Relaxed structures from a DFT study of Si substituting for Co at the coincidence interface of Si-terminated CoSi2(111) with bcc Ta(110)

They can include metastable forms and reference structures, such as a clean host or a free molecule. Learned potentials proposed many of the starting structures, and made any amorphous part.

A periodic cell (Co39Si81Ta64), relaxed in r2SCAN with the first 46 atoms held:
184
Lattice="-7.5171 6.51 0 -11.2757 -6.51 0 -0.9638 0.3663 21.6601" pbc="T T T"
Co -14.222 -3.535 0.444
Co -8.584 -0.28 0.444
Si -12.315 -4.67 0.644
Si -6.677 -1.415 0.644
Si -8.768 -4.629 0.677
Si -3.13 -1.374 0.677
Si -12.531 1.862 0.696
Si -6.893 5.117 0.696
Si -10.67 -1.389 0.8
Si -14.338 -1.29 0.833
Si -5.032 1.866 0.8
Si -8.7 1.965 0.833
Ta -9.664 -2.753 18.799
Ta -4.026 0.502 18.799
Ta -12.078 1.443 18.819
Ta -6.44 4.698 18.819
Ta -12.563 -4.245 18.931
Ta -6.924 -0.99 18.931
Ta -17.401 0.978 18.903
Ta -14.606 2.638 18.903
Ta -11.763 4.233 18.903
Ta -8.968 5.893 18.903
Ta -15.198 -3.142 18.991
Ta -12.2 -1.425 18.959
Ta -14.822 -0.315 18.952
Ta -9.559 0.113 18.991
Ta -6.562 1.83 18.959
Ta -9.183 2.94 18.952
Si -11.538 -5.493 20.914
Si -13.61 -2.161 20.919
Si -5.9 -2.238 20.914
Si -7.972 1.094 20.919
Si -15.421 1.192 20.938
Si -9.783 4.447 20.938
Si -9.727 -1.806 21.067
Si -11.273 0.977 21.098
Si -4.089 1.449 21.067
Si -5.635 4.232 21.098
Co -11.519 -3.186 21.329
Co -5.881 0.069 21.329
Co -7.893 -3.146 21.434
Co -13.409 0.112 21.387
Co -2.255 0.109 21.434
Co -7.771 3.367 21.387
Co -17.198 -0.037 21.517
Co -11.56 3.218 21.517
Si -10.672 -3.492 2.178
Si -6.946 -3.498 2.163
Si -16.322 -0.268 2.217
Si -12.575 -0.234 2.228
Si -5.029 -0.242 2.176
Si -1.31 -0.249 2.157
Si -10.684 2.989 2.22
Si -6.933 3.014 2.227
Si -14.589 -3.446 2.568
Si -8.953 -0.185 2.568
Co -8.824 -4.579 2.938
Co -12.619 -4.524 2.864
Co -6.977 -1.264 2.863
Co -3.188 -1.328 2.944
Co -6.966 5.178 2.949
Co -12.604 1.929 2.952
Co -10.785 -1.358 3.068
Co -14.463 -1.274 3.116
Co -5.142 1.889 3.074
Co -8.823 1.983 3.121
Si -10.723 -5.664 3.66
Si -5.095 -2.411 3.692
Si -8.828 -2.422 3.755
Si -3.188 0.824 3.77
Si -14.466 0.883 3.811
Si -8.829 4.135 3.813
Si -5.123 4.131 3.849
Si -12.616 -2.394 3.894
Si -10.767 0.883 3.854
Si -6.979 0.858 3.902
Si -12.593 -4.569 5.195
Si -8.795 -4.585 5.237
Si -3.185 -1.363 5.236
Si -6.974 -1.323 5.208
Si -12.626 1.903 5.28
Si -6.965 5.149 5.26
Si -14.485 -1.316 5.398
Si -10.761 -1.292 5.351
Si -8.847 1.945 5.403
Si -5.102 1.946 5.351
Co -10.712 -5.693 5.92
Co -8.806 -2.358 6.043
Co -5.12 -2.45 5.97
Co -14.485 0.859 6.143
Co -3.13 0.873 6.086
Co -12.611 -2.456 6.248
Co -10.752 0.866 6.164
Co -8.848 4.129 6.154
Co -5.106 4.1 6.158
Co -6.961 0.8 6.255
Si -10.634 -3.533 6.534
Si -4.998 -0.294 6.526
Si -1.293 -0.22 6.714
Si -14.542 -3.489 6.934
Si -7.022 -3.491 6.855
Si -16.389 -0.211 6.853
Si -12.635 -0.215 6.939
Si -8.919 -0.224 6.926
Si -6.987 3.028 6.928
Si -10.786 3.058 6.871
Si -10.813 -5.644 8.18
Si -5.293 -2.44 8.227
Si -8.938 -2.325 8.31
Si -3.339 0.91 8.337
Si -14.584 0.934 8.412
Si -10.836 0.912 8.434
Si -8.906 4.142 8.383
Si -5.168 4.139 8.413
Si -12.923 -2.276 8.457
Si -7.312 0.963 8.471
Co -5.403 -0.149 8.64
Co -11.029 -3.463 8.673
Co -16.544 -0.063 9.219
Co -10.895 3.212 9.231
Co -12.682 -0.2 9.344
Co -7.058 3.063 9.323
Co -14.661 -3.452 9.443
Co -7.16 -3.453 9.374
Co -9.054 -0.168 9.444
Si -9.284 -4.32 9.688
Si -10.848 -1.555 9.717
Si -5.229 1.726 9.716
Si -1.696 -0.36 9.812
Si -12.663 1.977 9.836
Si -12.591 -4.339 9.928
Si -6.949 -1.18 9.861
Si -4.002 -1.209 9.853
Si -14.687 -1.11 9.867
Si -9.05 2.146 9.866
Si -6.87 5.154 9.941
Ta -10.984 -3.432 11.805
Ta -8.357 -1.887 11.827
Ta -5.423 -0.142 11.843
Ta -18.884 0.239 11.825
Ta -13.25 3.522 11.818
Ta -13.621 -2.304 11.856
Ta -16.263 -1.022 11.946
Ta -13.466 0.562 11.881
Ta -8.028 0.935 11.86
Ta -2.726 1.411 11.894
Ta -10.683 2.226 11.891
Ta -7.851 3.8 11.92
Ta -10.895 -0.562 11.97
Ta -15.981 1.764 11.965
Ta -5.271 2.724 11.96
Ta -10.385 5.02 11.996
Ta -12.505 -4.289 14.211
Ta -9.687 -2.664 14.221
Ta -12.279 -1.453 14.248
Ta -6.88 -1.032 14.206
Ta -4.062 0.598 14.242
Ta -17.447 0.983 14.225
Ta -12.046 1.393 14.247
Ta -6.658 1.81 14.242
Ta -14.612 2.637 14.231
Ta -11.827 4.242 14.237
Ta -15.071 -3.073 14.259
Ta -14.853 -0.235 14.266
Ta -9.448 0.182 14.261
Ta -9.236 3.015 14.266
Ta -6.408 4.645 14.263
Ta -8.974 5.89 14.254
Ta -11.115 -3.494 16.529
Ta -8.269 -1.858 16.549
Ta -5.484 -0.235 16.535
Ta -18.843 0.177 16.542
Ta -16.027 1.806 16.54
Ta -13.208 3.434 16.541
Ta -10.391 5.064 16.548
Ta -13.682 -2.271 16.599
Ta -16.256 -1.044 16.57
Ta -10.866 -0.647 16.569
Ta -13.456 0.565 16.556
Ta -8.05 0.982 16.594
Ta -2.63 1.402 16.551
Ta -10.623 2.214 16.57
Ta -5.227 2.611 16.572
Ta -7.82 3.817 16.56

A periodic cell (Co39Si81Ta64), relaxed in r2SCAN with the first 46 atoms held:
184
Lattice="-7.5171 6.51 0 -11.2757 -6.51 0 -0.9638 0.3663 21.6601" pbc="T T T"
Co -14.222 -3.535 0.444
Co -8.584 -0.28 0.444
Si -12.315 -4.67 0.644
Si -6.677 -1.415 0.644
Si -8.768 -4.629 0.677
Si -3.13 -1.374 0.677
Si -12.531 1.862 0.696
Si -6.893 5.117 0.696
Si -10.67 -1.389 0.8
Si -14.338 -1.29 0.833
Si -5.032 1.866 0.8
Si -8.7 1.965 0.833
Ta -9.664 -2.753 18.799
Ta -4.026 0.502 18.799
Ta -12.078 1.443 18.819
Ta -6.44 4.698 18.819
Ta -12.563 -4.245 18.931
Ta -6.924 -0.99 18.931
Ta -17.401 0.978 18.903
Ta -14.606 2.638 18.903
Ta -11.763 4.233 18.903
Ta -8.968 5.893 18.903
Ta -15.198 -3.142 18.991
Ta -12.2 -1.425 18.959
Ta -14.822 -0.315 18.952
Ta -9.559 0.113 18.991
Ta -6.562 1.83 18.959
Ta -9.183 2.94 18.952
Si -11.538 -5.493 20.914
Si -13.61 -2.161 20.919
Si -5.9 -2.238 20.914
Si -7.972 1.094 20.919
Si -15.421 1.192 20.938
Si -9.783 4.447 20.938
Si -9.727 -1.806 21.067
Si -11.273 0.977 21.098
Si -4.089 1.449 21.067
Si -5.635 4.232 21.098
Co -11.519 -3.186 21.329
Co -5.881 0.069 21.329
Co -7.893 -3.146 21.434
Co -13.409 0.112 21.387
Co -2.255 0.109 21.434
Co -7.771 3.367 21.387
Co -17.198 -0.037 21.517
Co -11.56 3.218 21.517
Si -10.682 -3.491 2.177
Si -6.956 -3.498 2.167
Si -16.338 -0.263 2.22
Si -12.587 -0.229 2.227
Si -5.043 -0.234 2.177
Si -1.321 -0.241 2.166
Si -10.7 2.997 2.219
Si -6.949 3.026 2.228
Si -14.605 -3.438 2.566
Si -8.97 -0.173 2.563
Co -8.841 -4.58 2.941
Co -12.629 -4.518 2.86
Co -6.998 -1.255 2.857
Co -3.206 -1.321 2.942
Co -12.616 1.932 2.963
Co -6.982 5.187 2.955
Co -10.798 -1.351 3.063
Co -14.478 -1.266 3.113
Co -5.161 1.903 3.069
Co -8.844 1.994 3.114
Si -10.746 -5.662 3.699
Si -8.841 -2.426 3.736
Si -5.105 -2.403 3.694
Si -3.205 0.835 3.756
Si -14.485 0.889 3.816
Si -8.85 4.153 3.817
Si -12.635 -2.394 3.883
Si -10.781 0.89 3.858
Si -6.994 0.872 3.884
Si -5.143 4.146 3.854
Si -12.632 -4.576 5.206
Si -8.837 -4.61 5.243
Si -6.975 -1.315 5.193
Si -3.203 -1.329 5.248
Si -10.793 -1.298 5.33
Si -12.638 1.911 5.292
Si -5.144 1.969 5.349
Si -7.005 5.173 5.282
Si -14.516 -1.3 5.395
Si -8.873 1.987 5.38
Co -10.777 -5.697 5.983
Co -8.817 -2.365 6.019
Co -5.135 -2.436 5.978
Co -3.195 0.9 6.044
Co -14.512 0.87 6.144
Co -8.877 4.142 6.148
Co -12.631 -2.443 6.224
Co -7.009 0.827 6.238
Co -10.748 0.857 6.187
Co -5.136 4.126 6.163
Si -10.663 -3.533 6.514
Si -5.03 -0.269 6.558
Si -8.903 -0.244 6.758
Si -14.578 -3.476 6.912
Si -7.019 -3.481 6.861
Si -16.433 -0.193 6.882
Si -12.663 -0.216 6.924
Si -1.391 -0.202 6.869
Si -10.788 3.078 6.864
Si -7.019 3.066 6.937
Si -10.902 -5.671 8.271
Si -8.959 -2.368 8.273
Si -5.252 -2.416 8.251
Si -3.297 0.942 8.314
Si -12.967 -2.303 8.422
Si -14.604 0.948 8.409
Si -10.881 0.991 8.421
Si -8.959 4.239 8.391
Si -5.195 4.176 8.437
Si -7.252 0.995 8.45
Co -11.001 -3.42 8.646
Co -5.385 -0.174 8.697
Co -10.891 3.2 9.233
Co -12.687 -0.186 9.304
Co -16.531 -0.059 9.253
Co -7.041 3.051 9.342
Co -14.68 -3.41 9.444
Co -7.182 -3.428 9.377
Co -1.513 -0.173 9.38
Si -9.304 -4.34 9.683
Si -3.648 -1.059 9.684
Si -5.189 1.725 9.727
Si -11.045 -1.644 9.792
Si -9.134 -0.162 9.771
Si -12.681 1.984 9.845
Si -7.026 5.222 9.846
Si -12.574 -4.411 9.86
Si -6.813 -1.258 9.926
Si -14.664 -1.097 9.862
Si -9.017 2.387 9.999
Ta -10.968 -3.475 11.816
Ta -13.595 -2.343 11.835
Ta -5.324 -0.183 11.813
Ta -18.856 0.243 11.824
Ta -2.69 1.348 11.824
Ta -8.287 -1.888 11.881
Ta -16.276 -1.045 11.886
Ta -13.437 0.529 11.895
Ta -7.964 0.971 11.872
Ta -15.959 1.741 11.949
Ta -10.669 2.206 11.928
Ta -13.218 3.477 11.854
Ta -10.319 4.989 11.945
Ta -10.856 -0.588 11.98
Ta -5.21 2.685 11.985
Ta -7.771 3.851 11.957
Ta -12.484 -4.305 14.197
Ta -9.663 -2.676 14.23
Ta -12.268 -1.467 14.241
Ta -6.845 -1.047 14.212
Ta -4.028 0.581 14.222
Ta -17.426 0.98 14.222
Ta -14.594 2.625 14.241
Ta -11.787 4.235 14.229
Ta -8.957 5.885 14.238
Ta -15.049 -3.081 14.255
Ta -14.843 -0.246 14.255
Ta -9.42 0.182 14.272
Ta -12.031 1.383 14.26
Ta -6.626 1.799 14.251
Ta -9.211 3.017 14.274
Ta -6.377 4.65 14.263
Ta -11.107 -3.496 16.53
Ta -5.469 -0.243 16.529
Ta -18.83 0.178 16.54
Ta -2.617 1.392 16.544
Ta -16.016 1.804 16.543
Ta -13.193 3.429 16.545
Ta -10.379 5.059 16.544
Ta -13.676 -2.279 16.591
Ta -8.256 -1.859 16.551
Ta -16.244 -1.045 16.567
Ta -10.855 -0.651 16.572
Ta -13.446 0.557 16.555
Ta -8.037 0.98 16.601
Ta -10.608 2.209 16.574
Ta -5.216 2.606 16.57
Ta -7.809 3.816 16.561

A periodic cell (Co39Si81Ta64), relaxed in r2SCAN with the first 46 atoms held:
184
Lattice="-7.5171 6.51 0 -11.2757 -6.51 0 -0.9638 0.3663 21.6601" pbc="T T T"
Co -14.222 -3.535 0.444
Co -8.584 -0.28 0.444
Si -12.315 -4.67 0.644
Si -6.677 -1.415 0.644
Si -8.768 -4.629 0.677
Si -3.13 -1.374 0.677
Si -12.531 1.862 0.696
Si -6.893 5.117 0.696
Si -10.67 -1.389 0.8
Si -14.338 -1.29 0.833
Si -5.032 1.866 0.8
Si -8.7 1.965 0.833
Ta -9.664 -2.753 18.799
Ta -4.026 0.502 18.799
Ta -12.078 1.443 18.819
Ta -6.44 4.698 18.819
Ta -12.563 -4.245 18.931
Ta -6.924 -0.99 18.931
Ta -17.401 0.978 18.903
Ta -14.606 2.638 18.903
Ta -11.763 4.233 18.903
Ta -8.968 5.893 18.903
Ta -15.198 -3.142 18.991
Ta -12.2 -1.425 18.959
Ta -14.822 -0.315 18.952
Ta -9.559 0.113 18.991
Ta -6.562 1.83 18.959
Ta -9.183 2.94 18.952
Si -11.538 -5.493 20.914
Si -13.61 -2.161 20.919
Si -5.9 -2.238 20.914
Si -7.972 1.094 20.919
Si -15.421 1.192 20.938
Si -9.783 4.447 20.938
Si -9.727 -1.806 21.067
Si -11.273 0.977 21.098
Si -4.089 1.449 21.067
Si -5.635 4.232 21.098
Co -11.519 -3.186 21.329
Co -5.881 0.069 21.329
Co -7.893 -3.146 21.434
Co -13.409 0.112 21.387
Co -2.255 0.109 21.434
Co -7.771 3.367 21.387
Co -17.198 -0.037 21.517
Co -11.56 3.218 21.517
Si -10.673 -3.485 2.181
Si -6.951 -3.49 2.168
Si -16.329 -0.255 2.22
Si -12.578 -0.225 2.231
Si -5.035 -0.231 2.179
Si -1.314 -0.238 2.165
Si -10.7 3.003 2.213
Si -6.941 3.032 2.217
Si -14.584 -3.42 2.566
Si -8.954 -0.168 2.565
Co -8.832 -4.571 2.943
Co -12.62 -4.513 2.864
Co -6.982 -1.255 2.865
Co -3.196 -1.32 2.952
Co -12.609 1.943 2.96
Co -6.973 5.195 2.954
Co -14.467 -1.253 3.12
Co -10.783 -1.346 3.066
Co -5.141 1.915 3.052
Co -8.842 2.009 3.094
Si -10.733 -5.649 3.697
Si -5.102 -2.394 3.712
Si -3.193 0.841 3.749
Si -8.828 -2.412 3.76
Si -14.474 0.905 3.822
Si -8.842 4.157 3.824
Si -5.13 4.154 3.846
Si -12.616 -2.382 3.889
Si -10.772 0.895 3.852
Si -6.984 0.883 3.855
Si -12.611 -4.556 5.212
Si -6.973 -1.282 5.216
Si -8.814 -4.572 5.251
Si -10.756 -1.282 5.349
Si -3.204 -1.319 5.262
Si -12.629 1.933 5.29
Si -5.109 1.972 5.318
Si -6.987 5.203 5.26
Si -14.49 -1.284 5.397
Si -8.897 1.984 5.353
Co -10.753 -5.671 5.979
Co -5.127 -2.413 6.003
Co -8.797 -2.347 6.048
Co -3.181 0.907 6.036
Co -12.615 -2.426 6.232
Co -14.487 0.886 6.151
Co -10.754 0.876 6.163
Co -7.019 0.89 6.168
Co -5.122 4.138 6.163
Co -8.851 4.15 6.173
Si -10.642 -3.508 6.558
Si -5.059 -0.23 6.585
Si -1.353 -0.181 6.841
Si -6.992 3.056 6.799
Si -14.538 -3.468 6.916
Si -7 -3.463 6.884
Si -16.406 -0.155 6.859
Si -12.631 -0.202 6.941
Si -8.9 -0.207 6.903
Si -10.788 3.064 6.867
Si -10.856 -5.629 8.257
Si -5.219 -2.439 8.299
Si -8.876 -2.313 8.319
Si -3.211 0.908 8.274
Si -16.373 -2.243 8.383
Si -14.543 0.943 8.415
Si -10.789 0.896 8.427
Si -7.166 0.895 8.393
Si -9.022 4.25 8.372
Si -12.882 -2.295 8.463
Co -10.961 -3.402 8.699
Co -5.274 -0.232 8.743
Co -16.487 -0.059 9.235
Co -10.805 3.169 9.239
Co -12.631 -0.197 9.335
Co -7.104 -3.472 9.406
Co -14.66 -3.412 9.432
Co -1.446 -0.207 9.366
Co -8.942 -0.128 9.437
Si -9.246 -4.318 9.686
Si -10.769 -1.497 9.709
Si -3.558 -1.1 9.714
Si -6.712 2.943 9.708
Si -6.995 5.288 9.832
Si -12.545 -4.43 9.86
Si -6.891 -1.205 9.88
Si -14.616 -1.092 9.876
Si -4.864 1.479 9.914
Si -12.596 1.971 9.851
Si -8.974 2.121 9.877
Ta -10.972 -3.443 11.789
Ta -8.332 -1.924 11.829
Ta -18.861 0.248 11.849
Ta -2.673 1.347 11.841
Ta -13.61 -2.348 11.86
Ta -16.277 -1.064 11.886
Ta -5.348 -0.255 11.862
Ta -13.446 0.53 11.879
Ta -8.005 0.874 11.932
Ta -10.654 2.21 11.898
Ta -13.233 3.454 11.858
Ta -7.789 3.795 11.896
Ta -10.87 -0.567 11.986
Ta -15.968 1.727 11.965
Ta -5.236 2.653 12.015
Ta -10.315 4.991 12.007
Ta -12.485 -4.311 14.199
Ta -9.678 -2.69 14.218
Ta -12.273 -1.474 14.242
Ta -6.862 -1.075 14.22
Ta -4.027 0.564 14.239
Ta -17.434 0.968 14.223
Ta -12.03 1.373 14.248
Ta -14.604 2.606 14.247
Ta -11.8 4.215 14.247
Ta -6.386 4.625 14.247
Ta -15.052 -3.089 14.274
Ta -14.854 -0.259 14.252
Ta -9.432 0.157 14.274
Ta -6.63 1.768 14.283
Ta -9.207 2.999 14.268
Ta -8.948 5.874 14.255
Ta -11.109 -3.502 16.529
Ta -5.47 -0.254 16.54
Ta -18.832 0.171 16.541
Ta -16.023 1.792 16.544
Ta -13.201 3.421 16.543
Ta -10.375 5.049 16.549
Ta -13.673 -2.282 16.593
Ta -8.264 -1.872 16.552
Ta -16.246 -1.055 16.567
Ta -10.861 -0.657 16.571
Ta -13.452 0.552 16.553
Ta -8.043 0.969 16.601
Ta -2.619 1.39 16.552
Ta -10.614 2.202 16.573
Ta -5.217 2.598 16.577
Ta -7.808 3.806 16.559

A periodic cell (Co39Si81Ta64), relaxed in r2SCAN with the first 46 atoms held:
184
Lattice="-7.5171 6.51 0 -11.2757 -6.51 0 -0.9638 0.3663 21.6601" pbc="T T T"
Co -14.222 -3.535 0.444
Co -8.584 -0.28 0.444
Si -12.315 -4.67 0.644
Si -6.677 -1.415 0.644
Si -8.768 -4.629 0.677
Si -3.13 -1.374 0.677
Si -12.531 1.862 0.696
Si -6.893 5.117 0.696
Si -10.67 -1.389 0.8
Si -14.338 -1.29 0.833
Si -5.032 1.866 0.8
Si -8.7 1.965 0.833
Ta -9.664 -2.753 18.799
Ta -4.026 0.502 18.799
Ta -12.078 1.443 18.819
Ta -6.44 4.698 18.819
Ta -12.563 -4.245 18.931
Ta -6.924 -0.99 18.931
Ta -17.401 0.978 18.903
Ta -14.606 2.638 18.903
Ta -11.763 4.233 18.903
Ta -8.968 5.893 18.903
Ta -15.198 -3.142 18.991
Ta -12.2 -1.425 18.959
Ta -14.822 -0.315 18.952
Ta -9.559 0.113 18.991
Ta -6.562 1.83 18.959
Ta -9.183 2.94 18.952
Si -11.538 -5.493 20.914
Si -13.61 -2.161 20.919
Si -5.9 -2.238 20.914
Si -7.972 1.094 20.919
Si -15.421 1.192 20.938
Si -9.783 4.447 20.938
Si -9.727 -1.806 21.067
Si -11.273 0.977 21.098
Si -4.089 1.449 21.067
Si -5.635 4.232 21.098
Co -11.519 -3.186 21.329
Co -5.881 0.069 21.329
Co -7.893 -3.146 21.434
Co -13.409 0.112 21.387
Co -2.255 0.109 21.434
Co -7.771 3.367 21.387
Co -17.198 -0.037 21.517
Co -11.56 3.218 21.517
Si -10.668 -3.489 2.18
Si -6.943 -3.5 2.167
Si -16.328 -0.261 2.22
Si -12.57 -0.229 2.225
Si -5.028 -0.238 2.179
Si -1.309 -0.242 2.164
Si -10.682 2.99 2.213
Si -6.932 3.025 2.223
Si -14.582 -3.428 2.567
Si -8.932 -0.184 2.57
Co -8.829 -4.579 2.943
Co -12.612 -4.517 2.861
Co -6.962 -1.274 2.881
Co -3.187 -1.328 2.944
Co -12.601 1.933 2.956
Co -6.971 5.188 2.96
Co -14.461 -1.258 3.112
Co -10.772 -1.347 3.067
Co -5.138 1.907 3.061
Co -8.813 1.986 3.109
Si -10.73 -5.657 3.705
Si -5.081 -2.413 3.721
Si -3.182 0.837 3.744
Si -8.82 -2.425 3.76
Si -14.474 0.898 3.817
Si -10.758 0.887 3.845
Si -8.828 4.14 3.819
Si -5.125 4.149 3.849
Si -12.61 -2.385 3.878
Si -6.96 0.859 3.886
Si -12.594 -4.556 5.205
Si -6.95 -1.325 5.226
Si -3.162 -1.319 5.232
Si -8.821 -4.589 5.254
Si -10.746 -1.293 5.344
Si -12.624 1.91 5.268
Si -5.104 1.978 5.339
Si -6.987 5.171 5.284
Si -14.493 -1.286 5.388
Si -8.818 1.944 5.373
Co -10.756 -5.694 5.992
Co -5.083 -2.452 6.034
Co -8.796 -2.36 6.046
Co -3.151 0.908 6.026
Co -14.49 0.883 6.147
Co -12.604 -2.424 6.212
Co -6.946 0.815 6.236
Co -10.734 0.873 6.164
Co -8.858 4.116 6.165
Co -5.109 4.139 6.158
Si -4.978 -0.263 6.531
Si -10.642 -3.527 6.564
Si -10.746 3.047 6.759
Si -7.001 -3.473 6.875
Si -14.534 -3.439 6.899
Si -16.407 -0.179 6.883
Si -12.644 -0.215 6.914
Si -8.879 -0.23 6.901
Si -1.359 -0.205 6.864
Si -6.967 3.044 6.922
Si -10.871 -5.66 8.285
Si -5.248 -2.366 8.289
Si -8.896 -2.311 8.32
Si -3.238 1.004 8.258
Si -12.87 -2.287 8.448
Si -10.81 0.808 8.377
Si -14.574 0.956 8.408
Si -7.253 0.972 8.447
Si -8.818 4.208 8.383
Si -5.163 4.191 8.431
Co -10.956 -3.429 8.707
Co -5.36 -0.139 8.651
Co -16.488 -0.048 9.247
Co -12.634 -0.162 9.307
Co -7.026 3.068 9.334
Co -14.642 -3.39 9.423
Co -7.072 -3.414 9.382
Co -1.503 -0.204 9.391
Co -9.031 -0.12 9.436
Si -9.218 -4.316 9.683
Si -10.812 -1.533 9.727
Si -5.17 1.75 9.716
Si -10.832 3.569 9.697
Si -12.556 -4.424 9.864
Si -14.62 -1.087 9.859
Si -6.938 -1.132 9.874
Si -3.693 -0.618 9.899
Si -12.64 1.972 9.873
Si -8.976 2.121 9.855
Si -6.975 5.247 9.861
Ta -10.977 -3.444 11.79
Ta -8.351 -1.89 11.831
Ta -18.886 0.244 11.841
Ta -2.708 1.363 11.829
Ta -13.623 -2.342 11.854
Ta -16.293 -1.044 11.878
Ta -5.415 -0.179 11.865
Ta -13.458 0.516 11.9
Ta -7.996 0.924 11.882
Ta -10.649 2.212 11.891
Ta -13.283 3.475 11.9
Ta -7.822 3.817 11.893
Ta -10.88 -0.581 11.987
Ta -15.972 1.737 11.979
Ta -5.25 2.697 11.984
Ta -10.366 4.994 11.997
Ta -12.502 -4.301 14.197
Ta -9.687 -2.676 14.219
Ta -12.279 -1.47 14.248
Ta -6.883 -1.045 14.217
Ta -4.056 0.59 14.232
Ta -17.448 0.974 14.225
Ta -6.403 4.639 14.247
Ta -15.069 -3.081 14.261
Ta -14.857 -0.251 14.252
Ta -9.441 0.174 14.271
Ta -12.042 1.377 14.257
Ta -6.65 1.798 14.252
Ta -14.616 2.619 14.252
Ta -9.227 3.017 14.256
Ta -11.822 4.235 14.261
Ta -8.967 5.887 14.251
Ta -11.117 -3.496 16.529
Ta -5.481 -0.239 16.539
Ta -18.839 0.178 16.539
Ta -2.628 1.392 16.547
Ta -16.028 1.8 16.545
Ta -13.206 3.428 16.544
Ta -10.386 5.057 16.549
Ta -13.685 -2.282 16.593
Ta -8.268 -1.862 16.554
Ta -16.256 -1.048 16.566
Ta -10.867 -0.649 16.569
Ta -13.458 0.553 16.562
Ta -8.046 0.977 16.597
Ta -10.618 2.209 16.568
Ta -5.225 2.607 16.572
Ta -7.815 3.815 16.553
